Relaxed structures from a DFT study of these cases:
- a single Au adatom on bare monoclinic HfO2(-111)
- a 2-atom Au cluster on bare monoclinic HfO2(-111)
- a 3-atom Au cluster on bare monoclinic HfO2(-111)
- a 4-atom Au cluster on bare monoclinic HfO2(-111)
- a 5-atom Au cluster on bare monoclinic HfO2(-111)
- a 6-atom Au cluster on bare monoclinic HfO2(-111)

They can include metastable forms and reference structures, such as a clean host or a free molecule. Learned potentials proposed many of the starting structures, and made any amorphous part.

A slab (Au6Hf36O72), relaxed in PBEsol with the first 36 atoms held:
114
Lattice="11.8704 0 0 -4.9449 11.0328 0 0 0 27.3" pbc="T T F"
O 7.924 3.174 2
O 2.319 6.852 2
O -3.286 10.529 2
O 10.59 0.416 2.448
O 4.985 4.093 2.448
O -0.62 7.771 2.448
O 4.385 0.5 2.553
O -1.22 4.177 2.553
O 5.045 7.855 2.553
O 8.164 0.628 2.949
Hf 9.442 2.306 2.904
O 2.559 4.306 2.949
Hf 3.837 5.984 2.904
O -3.046 7.983 2.949
Hf -1.768 9.662 2.904
O 1.771 1.988 3.136
O 8.036 5.665 3.136
O 2.431 9.343 3.136
Hf 3.79 2.556 3.16
Hf -1.815 6.234 3.16
Hf 4.451 9.911 3.16
Hf 6.25 0.095 3.445
Hf 0.579 0.316 3.425
Hf 0.645 3.772 3.445
Hf 6.844 3.994 3.425
Hf 6.91 7.45 3.445
Hf 1.239 7.671 3.425
O 5.826 2.098 3.943
O 0.221 5.776 3.943
O 6.486 9.454 3.943
O -0.571 2.208 4.154
O 5.695 5.886 4.154
O 0.09 9.564 4.154
O 8.513 3.06 4.492
O 2.908 6.738 4.492
O -2.697 10.416 4.492
O 3.743 2.908 5.125
O -1.873 6.593 5.141
O 4.404 10.26 5.118
O 6.633 0.182 5.488
O 1.028 3.865 5.495
O 7.307 7.528 5.502
O 0.226 0.26 5.734
O 6.503 3.954 5.728
O 0.888 7.625 5.73
Hf 5.478 2.017 6.021
Hf -0.146 5.715 6.043
Hf 6.166 9.366 6.037
O 4.199 0.435 6.179
O -1.402 4.106 6.156
O 4.871 7.778 6.158
Hf -0.278 2.247 6.267
Hf 5.983 5.933 6.268
Hf 0.372 9.614 6.272
Hf 8.537 3.541 6.485
Hf 2.93 7.211 6.478
Hf -2.695 10.869 6.506
O 9.66 1.674 6.604
O 4.043 5.36 6.581
O -1.547 9.04 6.598
Hf 8.38 0.086 6.714
Hf 2.766 3.775 6.727
Hf -2.826 7.465 6.795
O 1.776 1.84 7.021
O 2.416 9.192 7.037
O 8.021 5.523 7.079
O 7.224 1.922 7.258
O 1.62 5.605 7.268
O -3.971 9.266 7.287
O 4.524 2.896 7.623
O 5.097 10.157 7.6
O -1.117 6.537 7.676
O -0.189 2.862 8.247
O 6.018 6.455 8.279
O 0.481 10.223 8.259
O 8.845 3.564 8.584
O 3.248 7.27 8.602
O -2.362 10.968 8.645
O 8.056 0.019 8.816
O 2.435 3.7 8.81
O -3.185 7.397 8.889
O 0.135 0.167 9.132
Hf 1.46 1.769 9.243
Hf 2.128 9.124 9.237
Hf 7.629 2.01 9.303
Hf 7.719 5.454 9.271
Hf 1.997 5.689 9.319
O 0.88 7.496 9.432
Hf -3.581 9.412 9.482
Hf 4.499 3.277 9.578
O 6.513 3.824 9.56
Hf 5.144 10.61 9.551
Hf -1.124 6.929 9.693
Hf -1.18 3.478 9.831
Hf 5.044 7.2 9.837
O 6.348 8.871 9.848
Hf -0.538 10.893 9.825
O 5.752 1.517 9.896
O 0.148 5.164 9.96
O -1.511 8.984 9.955
O 9.51 1.626 10.179
O 3.336 1.744 10.228
O -2.313 5.266 10.22
O 3.885 5.311 10.185
O 3.927 9.041 10.274
O 0.318 2.514 10.778
O 6.535 6.224 10.796
O 1.057 9.983 10.773
Au 0.967 0.691 11.804
Au 8.117 6.954 11.961
Au 0.961 8.576 12.255
Au -3.055 9.462 12.325
Au -1.407 7.38 12.867
Au 0.901 6.731 13.976

A slab (Au6Hf36O72), relaxed in rev-vdW-DF2 with the first 36 atoms held:
114
Lattice="11.8704 0 0 -4.9449 11.0328 0 0 0 27.3" pbc="T T F"
O 7.924 3.174 2
O 2.319 6.852 2
O -3.286 10.529 2
O 10.59 0.416 2.448
O 4.985 4.093 2.448
O -0.62 7.771 2.448
O 4.385 0.5 2.553
O -1.22 4.177 2.553
O 5.045 7.855 2.553
O 8.164 0.628 2.949
Hf 9.442 2.306 2.904
O 2.559 4.306 2.949
Hf 3.837 5.984 2.904
O -3.046 7.983 2.949
Hf -1.768 9.662 2.904
O 1.771 1.988 3.136
O 8.036 5.665 3.136
O 2.431 9.343 3.136
Hf 3.79 2.556 3.16
Hf -1.815 6.234 3.16
Hf 4.451 9.911 3.16
Hf 6.25 0.095 3.445
Hf 0.579 0.316 3.425
Hf 0.645 3.772 3.445
Hf 6.844 3.994 3.425
Hf 6.91 7.45 3.445
Hf 1.239 7.671 3.425
O 5.826 2.098 3.943
O 0.221 5.776 3.943
O 6.486 9.454 3.943
O -0.571 2.208 4.154
O 5.695 5.886 4.154
O 0.09 9.564 4.154
O 8.513 3.06 4.492
O 2.908 6.738 4.492
O -2.697 10.416 4.492
O 3.741 2.915 5.139
O 4.403 10.267 5.132
O -1.876 6.602 5.154
O 6.64 0.185 5.501
O 1.035 3.866 5.508
O 7.313 7.533 5.517
O 6.5 3.953 5.749
O 0.224 0.26 5.757
O 0.884 7.625 5.751
Hf 5.48 2.023 6.044
Hf -0.144 5.718 6.064
Hf 6.166 9.37 6.06
O 4.196 0.435 6.189
O -1.405 4.104 6.164
O 4.867 7.779 6.169
Hf -0.277 2.252 6.292
Hf 5.983 5.937 6.293
Hf 0.373 9.616 6.296
Hf 8.536 3.537 6.506
Hf 2.927 7.206 6.499
Hf -2.693 10.87 6.529
O 9.662 1.669 6.63
O 4.046 5.356 6.609
O -1.545 9.036 6.633
Hf 8.38 0.08 6.741
Hf 2.765 3.768 6.756
Hf -2.829 7.456 6.823
O 1.776 1.839 7.054
O 8.019 5.522 7.108
O 2.417 9.192 7.062
O 7.217 1.917 7.297
O 1.616 5.6 7.301
O -3.977 9.264 7.331
O 5.101 10.143 7.647
O 4.524 2.88 7.671
O -1.13 6.512 7.709
O -0.196 2.865 8.291
O 6.015 6.463 8.321
O 0.48 10.239 8.298
O 8.853 3.562 8.615
O 3.261 7.273 8.638
O -2.351 10.973 8.685
O 8.06 0.018 8.86
O 2.435 3.704 8.856
O -3.185 7.397 8.946
O 0.136 0.174 9.193
Hf 1.458 1.778 9.303
Hf 7.718 5.454 9.318
Hf 2.129 9.128 9.278
Hf 7.628 2.008 9.356
Hf 1.993 5.692 9.372
O 0.861 7.506 9.395
Hf -3.578 9.415 9.529
Hf 4.494 3.282 9.64
O 6.508 3.825 9.594
Hf 5.143 10.609 9.612
Hf -1.124 6.93 9.743
Hf -1.184 3.48 9.895
Hf 5.041 7.196 9.903
O 6.357 8.871 9.925
Hf -0.531 10.892 9.888
O 5.76 1.514 9.978
O 0.148 5.172 10.018
O -1.515 8.986 10.032
O 9.505 1.627 10.255
O 3.332 1.746 10.307
O -2.324 5.261 10.291
O 3.877 5.312 10.259
O 3.922 9.039 10.349
O 0.333 2.531 10.845
O 1.061 9.961 10.842
O 6.533 6.21 10.858
Au 0.983 0.669 11.911
Au 8.078 6.908 12.129
Au 1.074 8.4 12.22
Au -3.016 9.424 12.445
Au -1.345 7.252 12.863
Au 1.055 6.252 13.596
